Relaxed point defects in Bi12SiO20 (I23)

Each is one defect in a periodic cell, named by the atoms that it adds and removes. Nearby atoms may have rearranged, and its site needn't be the most stable one. Unless it was free, the lattice is the bulk crystal's, which may come from another functional.

One O vacancy (Bi24O39Si2, charge +2), loosely relaxed in r2SCAN:
65
Lattice="0 0 -10.1467 0 10.1467 0 10.1467 0 0" pbc="T T T"
O 6.454 2.502 -10.038
Bi 1.848 3.264 -9.966
Bi 8.402 6.892 -10.011
O 3.74 7.682 -10.042
O 9.182 0.931 -9.179
O 0.968 9.179 -9.216
O 2.566 4.988 -8.779
O 7.566 5.172 -8.841
Bi 5.308 3.263 -8.417
Bi 6.965 9.984 -8.383
Bi 3.269 0.181 -8.299
Bi 4.891 6.859 -8.229
O 2.036 2.033 -8.114
O 8.143 8.121 -8.141
O 4.991 1.368 -7.58
O 10.064 3.812 -7.58
O 0.114 6.453 -7.648
O 5.248 8.806 -7.536
O 7.151 3.037 -7.117
O 3.033 7.147 -7.109
Bi 0.184 1.847 -6.881
Bi 8.256 4.939 -6.882
Bi 1.732 5.305 -6.881
Bi 9.985 8.422 -6.932
O 7.681 0.101 -6.41
O 2.573 10.061 -6.334
O 5.888 5.938 -6.168
Bi 6.861 1.916 -5.261
O 1.368 2.564 -5.156
O 8.788 7.644 -5.208
Bi 3.266 8.251 -5.207
Bi 6.88 8.482 -5.077
O 1.307 7.561 -4.974
O 8.81 2.606 -4.905
Bi 3.266 1.731 -4.843
Si 5.519 5.514 -4.632
O 5.933 3.977 -4.268
O 3.981 5.88 -4.218
O 2.505 0.11 -3.693
O 6.494 6.494 -3.648
O 7.673 9.889 -3.649
Bi 1.92 4.887 -3.287
Bi 8.487 5.073 -3.267
Bi 0.137 8.401 -3.255
Bi 9.987 1.763 -3.184
O 3.04 3.03 -2.998
O 5.174 1.306 -2.589
O 0.103 3.737 -2.467
O 9.889 6.501 -2.471
O 4.939 8.784 -2.503
O 8.122 2.006 -2.008
O 2.006 8.141 -2.026
Bi 4.943 3.263 -1.893
Bi 6.893 0.137 -1.749
Bi 5.07 6.879 -1.657
Bi 3.215 9.98 -1.721
O 7.647 4.939 -1.361
O 2.61 5.246 -1.34
O 0.933 0.967 -0.966
O 9.186 9.186 -0.961
O 6.498 7.671 -0.251
Bi 8.424 3.213 -0.165
Bi 1.769 6.965 -0.163
O 3.816 2.57 -0.084
Si 10.143 10.141 -0.005

One O vacancy (Bi24O39Si2), loosely relaxed in r2SCAN:
65
Lattice="0 0 -10.1467 0 10.1467 0 10.1467 0 0" pbc="T T T"
O 3.768 7.605 -10.058
O 6.397 2.529 -10.027
Bi 8.373 6.928 -10.018
Bi 1.716 3.097 -9.744
O 9.101 0.957 -9.245
O 0.893 9.218 -9.224
O 7.606 5.212 -8.804
O 2.598 4.83 -8.688
Bi 3.02 0.4 -8.454
Bi 6.842 9.97 -8.362
Bi 5.255 3.335 -8.28
Bi 4.942 6.871 -8.335
O 8.152 8.168 -8.176
O 0.14 6.415 -7.653
O 4.844 1.412 -7.559
O 10.06 3.696 -7.616
O 5.287 8.733 -7.455
O 7.106 3.067 -7.078
O 3.064 7.103 -7.134
Bi 9.993 8.375 -6.966
Bi 8.315 4.941 -6.859
Bi 0.053 1.787 -6.764
Bi 1.859 5.287 -6.783
O 7.637 0.156 -6.444
O 2.436 10.111 -6.443
O 4.156 4.133 -5.999
O 6.122 5.987 -6.019
O 1.417 2.605 -5.284
Bi 3.308 8.39 -5.345
Bi 6.882 1.826 -5.219
O 8.825 7.599 -5.227
Si 5.129 5.077 -5.053
O 8.881 2.47 -5.005
O 1.384 7.6 -4.993
Bi 3.333 1.84 -4.902
Bi 6.861 8.275 -4.933
O 6.063 4.116 -4.082
O 4.196 6.079 -4.13
O 7.603 10.039 -3.757
O 2.515 0.122 -3.738
Bi 1.845 4.92 -3.252
Bi 8.302 5.216 -3.292
Bi 0.193 8.345 -3.281
Bi 10.052 1.764 -3.113
O 3.028 3.041 -3.059
O 7.109 7.081 -3.072
O 4.963 8.8 -2.568
O 5.171 1.345 -2.54
O 0.124 3.747 -2.512
O 10.045 6.407 -2.547
O 8.163 2.002 -2.018
O 2.007 8.121 -2.004
Bi 5.238 6.834 -1.875
Bi 6.911 0.151 -1.797
Bi 4.837 3.28 -1.782
Bi 3.264 9.96 -1.798
O 7.601 4.96 -1.339
O 2.623 5.212 -1.337
O 0.868 0.961 -0.992
O 9.138 9.179 -0.998
Bi 1.821 6.885 -0.174
O 3.699 2.469 -0.085
Bi 8.355 3.222 -0.146
O 6.417 7.629 -0.127
Si 10.062 10.145 -0.031

One O vacancy (Bi24O39Si2, charge +1, atomic moments summing to 0.7 μB), loosely relaxed in r2SCAN:
65
Lattice="0 0 -10.1467 0 10.1467 0 10.1467 0 0" pbc="T T T"
Si 0.007 0.004 -10.138
O 6.413 2.492 -10.045
Bi 1.782 3.177 -10.005
Bi 8.382 6.922 -9.962
O 3.754 7.621 -10.014
O 9.192 0.978 -9.209
O 0.956 9.208 -9.163
O 2.534 4.925 -8.844
O 7.577 5.188 -8.8
Bi 3.211 0.108 -8.395
Bi 6.884 9.97 -8.357
Bi 5.227 3.259 -8.298
O 1.997 1.981 -8.191
Bi 4.91 6.829 -8.227
O 8.127 8.131 -8.112
O 10.016 3.71 -7.654
O 4.93 1.312 -7.603
O 0.083 6.388 -7.625
O 5.184 8.793 -7.55
O 7.091 3.036 -7.098
O 3.025 7.079 -7.095
Bi 0.161 1.748 -6.939
Bi 8.326 4.878 -6.871
Bi 1.804 5.208 -6.905
Bi 9.955 8.337 -6.877
O 7.622 0.112 -6.406
O 2.489 10.02 -6.433
O 4.148 4.062 -6.057
O 5.893 6.121 -5.984
O 1.392 2.563 -5.278
Bi 6.911 1.824 -5.208
O 8.753 7.561 -5.181
Bi 3.24 8.327 -5.248
Si 5.022 5.059 -5.084
Bi 3.327 1.825 -4.967
O 8.869 2.55 -4.971
O 1.325 7.549 -4.91
Bi 6.829 8.36 -4.91
O 6.024 4.206 -4.097
O 3.935 5.919 -4.142
O 2.513 0.146 -3.748
O 7.633 10.061 -3.737
Bi 2.037 5.012 -3.4
Bi 8.19 5.327 -3.31
Bi 10.102 1.908 -3.236
Bi 0.125 8.345 -3.181
O 3.102 3.104 -3.127
O 7.054 7.116 -3.054
O 5.238 1.386 -2.588
O 10.006 6.358 -2.486
O 4.969 8.833 -2.522
O 8.219 2.082 -2.025
O 2.014 8.154 -2.012
Bi 6.958 0.241 -1.781
Bi 4.924 3.316 -1.839
Bi 3.236 10.015 -1.798
Bi 5.229 6.924 -1.706
O 2.605 5.245 -1.41
O 7.589 4.971 -1.333
O 0.973 0.952 -0.95
O 9.212 9.175 -0.939
O 3.727 2.494 -0.162
Bi 1.803 6.912 -0.181
Bi 8.343 3.252 -0.112
O 6.439 7.676 -0.082

Pb in place of one Bi atom (Bi23O40PbSi2, charge +1), loosely relaxed in r2SCAN:
66
Lattice="0 0 -10.1467 0 10.1467 0 10.1467 0 0" pbc="T T T"
O 6.38 2.549 -10.097
Bi 1.754 3.203 -9.964
Bi 8.398 7.037 -10.02
O 3.753 7.597 -10.026
Si 0.038 0.013 -9.909
O 1.06 9.115 -9.159
O 7.605 5.232 -8.901
O 2.604 4.928 -8.793
O 9.37 0.832 -8.66
Bi 6.934 9.934 -8.367
Bi 3.274 0.114 -8.335
Bi 5.201 3.276 -8.327
Bi 4.95 6.824 -8.304
O 2.002 1.955 -8.116
O 8.145 8.08 -8.081
O 10.024 3.826 -7.723
O 4.997 1.327 -7.574
O 0.181 6.45 -7.626
O 5.225 8.785 -7.596
O 7.101 3.098 -7.137
O 3.112 7.051 -7.064
Pb 0.129 1.919 -6.952
Bi 8.283 4.993 -6.94
Bi 1.878 5.227 -6.857
Bi 10.029 8.385 -6.902
O 7.611 0.091 -6.407
O 2.572 9.962 -6.387
O 4.139 4.075 -6.073
O 6.025 6.014 -6.064
Bi 6.833 1.853 -5.331
O 1.292 2.357 -5.202
O 8.846 7.612 -5.17
Bi 3.353 8.225 -5.205
O 8.889 2.35 -5.14
Si 5.079 5.038 -5.114
Bi 3.279 1.708 -4.9
O 1.366 7.56 -4.948
Bi 6.891 8.346 -4.914
O 6.05 4.099 -4.159
O 4.106 5.979 -4.157
O 2.48 0.044 -3.701
O 7.625 10.045 -3.723
Bi 8.29 5.27 -3.365
Bi 1.817 4.893 -3.298
Bi 0.214 8.325 -3.283
Bi 9.941 1.743 -3.21
O 2.967 3.007 -3.103
O 7.1 7.112 -3.063
O 5.09 1.323 -2.597
O 0.049 3.727 -2.603
O 4.93 8.78 -2.563
O 10.01 6.403 -2.531
O 8.053 2.073 -2.104
O 2.013 8.076 -2.001
Bi 4.808 3.278 -1.87
Bi 6.845 0.229 -1.803
Bi 5.277 6.842 -1.821
Bi 3.245 9.915 -1.763
O 7.539 5 -1.415
O 2.56 5.133 -1.355
O 0.825 1.04 -0.761
O 9.015 9.358 -0.581
Bi 8.281 3.366 -0.257
O 3.697 2.474 -0.122
Bi 1.813 6.849 -0.141
O 6.427 7.69 -0.128

Pb in place of one Bi atom (Bi47O80PbSi4, charge -1), relaxed in r2SCAN:
132
Lattice="-10.1467 -10.1467 0 -10.1467 0 -10.1467 0 -10.1467 -10.1467" pbc="T T T"
O -18.185 -18.242 -18.282
O -12.162 -12.138 -18.294
Bi -10.306 -11.914 -17.076
Pb -10.041 -8.434 -17.067
O -7.616 -10.268 -16.558
O -12.726 -10.034 -16.538
O -16.177 -16.182 -16.17
O -14.274 -14.264 -16.181
O -11.494 -12.678 -15.347
Si -15.225 -15.22 -15.222
O -8.836 -7.503 -15.206
O -8.812 -12.686 -15.099
Bi -13.444 -11.967 -15.059
Bi -6.906 -8.266 -15.05
O -11.575 -7.483 -15.003
O -14.264 -16.17 -14.267
O -16.174 -14.263 -14.265
O -12.672 -10.254 -13.877
O -7.639 -10.019 -13.877
Bi -11.995 -15.05 -13.435
Bi -9.994 -11.911 -13.378
Bi -10.313 -8.332 -13.43
Bi -8.314 -5.257 -13.444
O -13.211 -13.2 -13.203
O -7.057 -7.075 -13.172
O -10.034 -16.556 -12.678
O -10.27 -13.867 -12.67
O -15.352 -11.484 -12.703
O -5.205 -11.483 -12.701
O -15.094 -8.8 -12.713
O -4.943 -8.805 -12.692
O -10.273 -3.732 -12.675
O -10.034 -6.41 -12.631
O -12.168 -18.28 -12.174
O -18.286 -12.155 -12.165
O -8.147 -12.144 -12.156
O -12.164 -8.135 -12.138
Bi -15.065 -13.433 -11.993
Bi -5.21 -6.854 -11.979
Bi -17.071 -10.304 -11.938
Bi -6.928 -10.296 -11.929
Bi -13.371 -9.969 -11.924
Bi -3.227 -9.991 -11.934
O -12.699 -15.346 -11.488
O -7.589 -15.081 -11.506
O -12.709 -5.193 -11.493
O -7.605 -4.948 -11.487
O -11.101 -11.094 -11.104
O -9.176 -9.193 -11.095
Bi -11.917 -17.092 -10.306
Bi -8.376 -13.38 -10.317
O -13.887 -12.67 -10.264
O -3.74 -12.661 -10.277
O -16.553 -7.629 -10.299
O -6.405 -7.617 -10.261
Bi -11.929 -6.917 -10.316
Bi -8.369 -3.228 -10.318
Si -10.144 -10.142 -10.15
Bi -8.359 -17.083 -9.953
Bi -11.94 -13.389 -9.982
O -16.565 -12.67 -10.027
O -6.428 -12.665 -10.028
O -13.883 -7.619 -10.024
O -3.73 -7.634 -10.017
Bi -8.364 -6.916 -10.001
Bi -11.941 -3.23 -9.988
O -1.053 -9.211 -9.322
O -9.196 -11.1 -9.189
O -11.099 -9.185 -9.197
O -9.231 -0.933 -9.204
O -7.589 -15.334 -8.825
O -12.718 -15.105 -8.808
O -7.602 -5.196 -8.807
O -12.723 -4.94 -8.803
Bi -13.388 -10.316 -8.37
Bi -3.256 -10.3 -8.354
Bi -17.077 -9.961 -8.362
Bi -6.933 -9.984 -8.369
Bi -5.267 -13.45 -8.297
Bi -15.078 -6.867 -8.309
Bi -4.908 -6.85 -8.302
Bi -5.236 -3.298 -8.293
O -12.153 -12.155 -8.14
O -8.152 -8.134 -8.142
O -10.241 -16.513 -7.692
O -10.027 -13.86 -7.643
O -15.082 -11.503 -7.578
O -4.981 -11.495 -7.592
O -15.315 -8.827 -7.606
O -5.22 -8.796 -7.588
O -10.288 -6.409 -7.634
O -10.036 -3.729 -7.637
O -7.104 -13.23 -7.09
O -13.226 -7.074 -7.087
O -3.061 -7.098 -7.087
O -7.092 -3.061 -7.082
Bi -8.361 -15.113 -6.888
Bi -10.308 -11.92 -6.917
Bi -10.006 -8.361 -6.931
Bi -1.793 -5.271 -6.883
Bi -12.008 -5.227 -6.856
Bi -8.318 -4.906 -6.863
O -7.644 -10.277 -6.422
O -12.667 -10.015 -6.426
O -6.043 -6.02 -6.036
O -4.154 -4.091 -6.028
Bi -6.864 -12.017 -5.257
O -11.492 -12.699 -5.201
Bi -13.457 -8.303 -5.244
Bi -3.325 -8.274 -5.216
O -8.821 -7.592 -5.207
Bi -6.859 -1.833 -5.234
Si -5.095 -5.058 -5.079
O -8.817 -12.709 -4.966
O -11.506 -7.588 -4.964
Bi -6.872 -8.305 -4.926
Bi -3.299 -1.851 -4.928
O -4.139 -6.015 -4.129
O -6.054 -4.118 -4.115
O -12.677 -10.268 -3.743
O -7.635 -10.017 -3.738
Bi -8.309 -5.226 -3.3
Bi -1.849 -4.917 -3.3
Bi -9.995 -11.928 -3.236
Bi -10.316 -8.359 -3.243
O -7.086 -7.076 -3.082
O -3.079 -3.064 -3.075
Bi -5.239 -6.849 -1.857
Bi -4.923 -3.288 -1.846
O -9.211 -9.205 -0.993
O -0.944 -1.003 -1.017
Si -10.177 -10.161 -0.051

Pb in place of one Bi atom (Bi47O80PbSi4, atomic moments summing to 0.9 μB), relaxed in r2SCAN:
132
Lattice="-10.1467 -10.1467 0 -10.1467 0 -10.1467 0 -10.1467 -10.1467" pbc="T T T"
O -18.257 -18.306 -18.275
O -12.154 -12.163 -18.263
Bi -10.291 -11.927 -17.059
Pb -10.065 -8.366 -17.097
O -12.665 -10.01 -16.558
O -7.605 -10.303 -16.547
O -16.186 -16.19 -16.169
O -14.277 -14.277 -16.165
O -11.479 -12.694 -15.334
O -8.853 -7.645 -15.292
Si -15.232 -15.236 -15.213
O -8.805 -12.716 -15.096
Bi -13.433 -11.99 -15.054
Bi -6.894 -8.352 -15.067
O -11.526 -7.589 -15.089
O -14.273 -16.186 -14.257
O -16.187 -14.283 -14.255
O -12.674 -10.273 -13.873
O -7.638 -10.062 -13.869
Bi -11.995 -15.064 -13.443
Bi -9.983 -11.938 -13.374
Bi -10.329 -8.384 -13.393
Bi -8.315 -5.263 -13.434
O -13.216 -13.218 -13.212
O -7.102 -7.112 -13.212
O -10.278 -13.887 -12.664
O -15.355 -11.505 -12.703
O -5.204 -11.504 -12.69
O -15.115 -8.822 -12.695
O -4.963 -8.822 -12.702
O -10.043 -6.436 -12.665
O -10.276 -3.75 -12.655
O -10.047 -16.568 -12.65
O -12.18 -8.14 -12.151
O -12.171 -18.295 -12.137
O -18.294 -12.176 -12.144
O -8.142 -12.177 -12.145
Bi -15.064 -13.451 -11.986
Bi -5.26 -6.872 -11.996
Bi -17.068 -10.331 -11.919
Bi -6.928 -10.328 -11.917
Bi -13.386 -9.99 -11.924
Bi -3.249 -9.996 -11.923
O -12.714 -15.344 -11.493
O -7.592 -15.109 -11.483
O -12.714 -5.201 -11.48
O -7.595 -4.983 -11.487
O -11.11 -11.108 -11.094
O -9.193 -9.204 -11.097
Bi -11.956 -17.03 -10.309
Bi -8.367 -13.401 -10.298
O -13.882 -12.661 -10.272
O -3.738 -12.671 -10.253
O -6.426 -7.653 -10.265
O -16.563 -7.648 -10.261
Bi -11.939 -6.927 -10.307
Bi -8.364 -3.261 -10.299
Si -10.151 -10.155 -10.14
Si -10.134 -0.035 -10.102
Bi -8.372 -17.099 -9.959
Bi -11.929 -13.36 -9.989
O -16.56 -12.695 -10.024
O -6.42 -12.682 -10.01
O -13.889 -7.633 -10.014
O -3.745 -7.627 -10.019
Bi -8.377 -6.943 -9.983
Bi -11.934 -3.236 -9.971
O -9.198 -11.111 -9.185
O -11.104 -9.198 -9.186
O -9.181 -1.015 -9.18
O -0.932 -9.253 -9.09
O -7.586 -15.361 -8.8
O -12.721 -15.088 -8.816
O -7.598 -5.22 -8.801
O -12.713 -4.953 -8.794
Bi -13.378 -10.31 -8.355
Bi -3.241 -10.328 -8.352
Bi -17.056 -10 -8.351
Bi -6.929 -10.001 -8.351
Bi -5.243 -13.457 -8.284
Bi -15.074 -6.868 -8.29
Bi -4.936 -6.866 -8.299
Bi -5.224 -3.306 -8.296
O -12.152 -12.157 -8.135
O -8.149 -8.153 -8.125
O -10.289 -16.523 -7.695
O -10.019 -13.876 -7.627
O -15.085 -11.506 -7.581
O -4.956 -11.505 -7.571
O -15.335 -8.822 -7.579
O -5.204 -8.818 -7.582
O -10.282 -6.42 -7.618
O -10.02 -3.734 -7.621
O -7.092 -13.235 -7.066
O -13.22 -7.085 -7.07
O -3.082 -7.079 -7.085
O -7.075 -3.087 -7.077
Bi -8.321 -15.09 -6.861
Bi -10.304 -11.93 -6.912
Bi -10.004 -8.372 -6.908
Bi -1.84 -5.235 -6.875
Bi -8.307 -4.926 -6.851
Bi -12.001 -5.238 -6.847
O -7.638 -10.291 -6.402
O -12.666 -10.027 -6.406
O -6.036 -6.045 -6.022
O -4.139 -4.118 -6.017
O -11.486 -12.707 -5.19
Bi -6.859 -12.015 -5.223
Bi -13.455 -8.31 -5.227
Bi -3.327 -8.292 -5.241
O -8.825 -7.607 -5.182
Bi -6.844 -1.88 -5.223
Si -5.084 -5.086 -5.067
O -8.814 -12.714 -4.939
Bi -6.878 -8.324 -4.897
O -11.503 -7.604 -4.932
Bi -3.291 -1.854 -4.906
O -4.125 -6.042 -4.118
O -6.043 -4.143 -4.103
O -12.669 -10.277 -3.72
O -7.648 -10.042 -3.716
Bi -8.314 -5.249 -3.279
Bi -1.854 -4.928 -3.284
Bi -9.989 -11.95 -3.226
Bi -10.331 -8.373 -3.214
O -7.101 -7.102 -3.051
O -3.069 -3.074 -3.057
Bi -5.251 -6.872 -1.832
Bi -4.913 -3.306 -1.829
O -9.199 -9.208 -0.899
O -0.979 -0.947 -0.906

In in place of one Si atom (Bi24InO40Si, charge -1), relaxed in r2SCAN:
66
Lattice="0 0 -10.1467 0 10.1467 0 10.1467 0 0" pbc="T T T"
In 0.002 0.007 -10.139
Bi 1.783 3.231 -10.058
Bi 8.364 6.923 -10.063
O 6.398 2.553 -10.026
O 3.75 7.597 -10.026
O 8.954 1.199 -8.952
O 1.197 8.959 -8.953
O 2.581 4.929 -8.772
O 7.565 5.219 -8.778
Bi 3.228 0.091 -8.365
Bi 6.916 10.06 -8.364
O 1.856 1.857 -8.289
Bi 5.219 3.311 -8.298
Bi 4.928 6.839 -8.298
O 8.289 8.289 -8.292
O 4.928 1.376 -7.559
O 10.027 3.747 -7.594
O 0.122 6.402 -7.6
O 5.224 8.774 -7.56
O 7.063 3.087 -7.061
O 3.087 7.063 -7.062
Bi 0.088 1.784 -6.913
Bi 10.057 8.363 -6.914
Bi 8.301 4.933 -6.841
Bi 1.846 5.222 -6.837
O 7.596 0.124 -6.399
O 2.552 10.027 -6.401
O 4.121 4.12 -6.025
O 6.026 6.027 -6.028
Bi 6.841 1.851 -5.219
O 1.373 2.587 -5.218
O 8.77 7.556 -5.223
Bi 3.305 8.3 -5.217
Si 5.074 5.074 -5.074
Bi 3.309 1.85 -4.927
O 8.779 2.584 -4.925
O 1.366 7.565 -4.935
Bi 6.836 8.295 -4.928
O 6.03 4.122 -4.122
O 4.121 6.026 -4.12
O 2.549 0.123 -3.748
O 7.599 10.018 -3.747
Bi 1.85 4.926 -3.308
Bi 8.294 5.219 -3.312
Bi 10.06 1.782 -3.225
Bi 0.084 8.363 -3.228
O 3.086 3.086 -3.083
O 7.065 7.064 -3.083
O 5.219 1.37 -2.586
O 4.928 8.769 -2.592
O 0.125 3.747 -2.546
O 10.018 6.4 -2.548
O 8.287 1.858 -1.859
Bi 5.219 6.832 -1.854
O 1.864 8.281 -1.869
Bi 6.918 0.085 -1.786
Bi 4.932 3.306 -1.845
Bi 3.231 10.055 -1.787
O 7.555 4.923 -1.379
O 2.581 5.22 -1.37
O 1.195 1.192 -1.191
O 8.963 8.959 -1.186
O 3.748 2.553 -0.118
Bi 8.362 3.232 -0.09
Bi 1.785 6.919 -0.087
O 6.398 7.597 -0.129

In in place of one Si atom (Bi24InO40Si, charge +1), loosely relaxed in r2SCAN:
66
Lattice="0 0 -10.1467 0 10.1467 0 10.1467 0 0" pbc="T T T"
O 6.275 2.666 -10.047
Bi 1.702 3.253 -10.008
Bi 8.452 6.912 -10.005
O 3.881 7.497 -10.032
In 0.003 10.143 -9.505
O 8.723 1.379 -8.993
O 1.43 8.772 -8.959
O 2.544 4.667 -8.672
O 7.602 5.494 -8.674
O 1.499 1.446 -8.556
O 8.652 8.7 -8.524
Bi 3.271 0.007 -8.378
Bi 6.889 10.141 -8.38
Bi 5.095 3.365 -8.253
Bi 5.064 6.79 -8.235
O 9.995 3.772 -7.578
O 0.158 6.384 -7.56
O 4.846 1.447 -7.469
O 5.306 8.72 -7.469
O 6.994 3.236 -7.1
O 3.166 6.919 -7.086
Bi 9.996 1.827 -6.825
Bi 8.317 5.012 -6.753
Bi 0.153 8.326 -6.801
Bi 1.843 5.148 -6.742
O 7.559 0.263 -6.418
O 2.605 9.9 -6.415
O 4.153 4.091 -6.009
O 5.993 6.081 -6.007
Bi 6.679 2.024 -5.283
O 1.326 2.523 -5.321
O 8.819 7.623 -5.299
Bi 3.464 8.133 -5.264
Si 5.076 5.08 -5.057
O 8.679 2.719 -5.03
O 1.469 7.434 -5.014
Bi 3.212 1.695 -4.943
Bi 6.937 8.467 -4.94
O 6.071 4.157 -4.122
O 4.094 5.995 -4.101
O 7.615 0.071 -3.768
O 2.548 10.088 -3.765
Bi 9.783 1.814 -3.311
Bi 8.318 5.364 -3.25
Bi 0.368 8.357 -3.277
Bi 1.826 4.812 -3.241
O 2.958 2.904 -3.055
O 7.184 7.258 -3.052
O 5.124 1.312 -2.493
O 0.066 3.713 -2.49
O 10.093 6.438 -2.499
O 5.017 8.826 -2.495
O 8.045 2.12 -1.991
O 2.122 8.019 -1.991
Bi 6.876 0.216 -1.814
Bi 4.766 3.277 -1.78
Bi 5.392 6.864 -1.764
Bi 3.299 9.929 -1.817
O 0.491 0.387 -1.424
O 9.474 9.534 -1.355
O 2.607 4.986 -1.289
O 7.541 5.182 -1.299
O 3.609 2.432 -0.103
Bi 8.255 3.281 -0.119
Bi 1.901 6.878 -0.106
O 6.553 7.745 -0.106

Sc in place of one Si atom (Bi24O40ScSi, charge -1), relaxed in r2SCAN:
66
Lattice="0 0 -10.1467 0 10.1467 0 10.1467 0 0" pbc="T T T"
Sc 0.006 0.004 -10.143
Bi 1.781 3.224 -10.058
Bi 8.365 6.925 -10.059
O 6.401 2.54 -10.018
O 3.747 7.61 -10.012
O 8.99 1.16 -8.992
O 1.161 8.992 -8.989
O 2.58 4.921 -8.776
O 7.565 5.227 -8.778
Bi 3.223 0.09 -8.365
Bi 6.922 10.058 -8.365
O 1.871 1.871 -8.277
Bi 5.214 3.307 -8.298
Bi 4.934 6.842 -8.294
O 8.274 8.274 -8.274
O 4.919 1.374 -7.561
O 10.016 3.743 -7.609
O 0.132 6.405 -7.61
O 5.231 8.776 -7.559
O 7.057 3.092 -7.057
O 3.091 7.057 -7.056
Bi 0.088 1.781 -6.924
Bi 10.057 8.364 -6.916
Bi 8.299 4.935 -6.845
Bi 1.849 5.215 -6.842
O 7.609 0.135 -6.403
O 2.54 10.016 -6.404
O 4.12 4.122 -6.025
O 6.026 6.028 -6.026
Bi 6.843 1.852 -5.216
O 1.371 2.584 -5.228
O 8.771 7.558 -5.229
Bi 3.3 8.299 -5.212
Si 5.074 5.074 -5.073
Bi 3.306 1.852 -4.935
O 8.779 2.584 -4.919
O 1.364 7.565 -4.925
Bi 6.838 8.294 -4.933
O 6.028 4.121 -4.122
O 4.121 6.026 -4.119
O 2.54 0.133 -3.746
O 7.609 10.01 -3.744
Bi 1.851 4.933 -3.304
Bi 8.295 5.215 -3.308
Bi 10.06 1.782 -3.226
Bi 0.086 8.364 -3.22
O 3.093 3.092 -3.091
O 7.057 7.057 -3.089
O 5.228 1.369 -2.586
O 4.92 8.772 -2.59
O 0.136 3.743 -2.536
O 10.009 6.403 -2.535
O 8.272 1.875 -1.875
Bi 5.214 6.838 -1.85
O 1.876 8.272 -1.878
Bi 6.922 0.089 -1.783
Bi 4.937 3.304 -1.849
Bi 3.225 10.057 -1.786
O 7.557 4.917 -1.376
O 2.583 5.229 -1.369
O 1.16 1.156 -1.157
O 9.001 8.995 -1.149
O 3.745 2.541 -0.131
Bi 8.363 3.226 -0.09
Bi 1.785 6.924 -0.087
O 6.402 7.609 -0.135

Sc in place of one Si atom (Bi24O40ScSi, charge +1), loosely relaxed in r2SCAN:
66
Lattice="0 0 -10.1467 0 10.1467 0 10.1467 0 0" pbc="T T T"
O 6.263 2.616 -10.032
Bi 1.682 3.244 -10.012
Bi 8.461 6.886 -10.004
O 3.878 7.528 -10.029
Sc 0.006 10.143 -9.549
O 8.738 1.354 -9.001
O 1.388 8.771 -8.995
O 7.591 5.484 -8.661
O 1.442 1.399 -8.606
O 2.56 4.595 -8.631
O 8.686 8.739 -8.579
Bi 3.258 0.006 -8.392
Bi 6.926 10.134 -8.388
Bi 5.066 3.37 -8.248
Bi 5.05 6.8 -8.236
O 9.972 3.751 -7.588
O 0.147 6.373 -7.577
O 4.739 1.475 -7.452
O 5.294 8.724 -7.473
O 6.973 3.22 -7.087
O 3.146 6.911 -7.083
Bi 10.002 1.8 -6.848
Bi 0.159 8.325 -6.84
Bi 8.299 4.989 -6.74
Bi 1.833 5.131 -6.732
O 7.569 0.257 -6.419
O 2.572 9.881 -6.433
O 4.13 4.104 -6.007
O 5.997 6.069 -6.008
O 1.338 2.521 -5.353
Bi 6.69 2.015 -5.262
O 8.834 7.64 -5.295
Bi 3.461 8.147 -5.276
Si 5.076 5.076 -5.055
Bi 3.223 1.699 -4.965
O 8.686 2.708 -5.012
O 1.469 7.44 -5.003
Bi 6.942 8.458 -4.923
O 6.064 4.133 -4.133
O 4.109 5.995 -4.087
O 7.637 0.056 -3.753
O 2.538 10.095 -3.774
Bi 9.797 1.83 -3.303
Bi 0.356 8.348 -3.308
Bi 1.866 4.835 -3.234
Bi 8.332 5.342 -3.226
O 2.98 2.923 -3.079
O 7.192 7.249 -3.046
O 5.139 1.321 -2.505
O 0.079 3.736 -2.515
O 10.08 6.453 -2.486
O 5.027 8.832 -2.497
O 8.054 2.131 -1.986
O 2.107 8.033 -1.988
Bi 6.875 0.234 -1.811
Bi 4.763 3.281 -1.776
Bi 5.399 6.869 -1.765
Bi 3.293 9.932 -1.829
O 0.545 0.498 -1.321
O 2.626 4.984 -1.279
O 7.543 5.173 -1.282
O 9.584 9.639 -1.315
O 3.588 2.412 -0.119
Bi 8.243 3.252 -0.075
Bi 1.898 6.906 -0.106
O 6.563 7.74 -0.093

Sn in place of one Si atom (Bi24O40SiSn), loosely relaxed in r2SCAN:
66
Lattice="0 0 -10.1467 0 10.1467 0 10.1467 0 0" pbc="T T T"
O 6.399 2.546 -10.034
Bi 1.798 3.263 -10.014
Bi 8.348 6.883 -10.021
O 3.749 7.602 -10.032
O 9.009 1.138 -9.01
O 1.143 9.012 -9.007
O 2.586 4.946 -8.778
O 7.562 5.202 -8.78
Bi 3.263 0.134 -8.351
Bi 5.233 3.314 -8.299
Bi 4.915 6.837 -8.299
Bi 6.884 10.016 -8.347
O 1.907 1.908 -8.24
O 8.241 8.239 -8.243
O 4.943 1.372 -7.556
O 10.033 3.744 -7.603
O 0.115 6.403 -7.604
O 5.206 8.779 -7.556
O 7.08 3.069 -7.079
O 3.069 7.08 -7.078
Bi 0.133 1.798 -6.881
Bi 10.015 8.347 -6.879
Bi 8.302 4.915 -6.838
Bi 1.846 5.234 -6.837
O 7.604 0.116 -6.401
O 2.547 10.034 -6.404
O 4.12 4.121 -6.025
O 6.027 6.03 -6.026
Bi 6.838 1.848 -5.234
O 1.37 2.59 -5.203
O 8.774 7.555 -5.206
Bi 3.307 8.303 -5.231
Si 5.074 5.075 -5.072
Bi 3.312 1.849 -4.915
O 8.782 2.587 -4.943
O 1.364 7.56 -4.948
Bi 6.833 8.297 -4.914
O 6.03 4.121 -4.12
O 4.12 6.028 -4.117
O 2.547 0.116 -3.746
O 7.602 10.028 -3.745
Bi 10.018 1.798 -3.262
Bi 1.846 4.914 -3.308
Bi 8.298 5.234 -3.315
Bi 0.127 8.349 -3.262
O 3.07 3.07 -3.067
O 7.079 7.079 -3.068
O 5.202 1.367 -2.589
O 4.942 8.774 -2.594
O 0.116 3.745 -2.542
O 10.028 6.403 -2.544
O 8.237 1.906 -1.909
O 1.908 8.238 -1.913
Bi 6.883 0.128 -1.801
Bi 4.917 3.31 -1.844
Bi 5.233 6.833 -1.849
Bi 3.264 10.013 -1.8
O 7.555 4.941 -1.375
O 2.586 5.206 -1.366
O 1.138 1.142 -1.137
O 9.014 9.011 -1.135
O 3.746 2.549 -0.112
Bi 8.346 3.266 -0.133
Bi 1.8 6.888 -0.131
O 6.402 7.602 -0.118
Sn 0.005 0.001 0.001
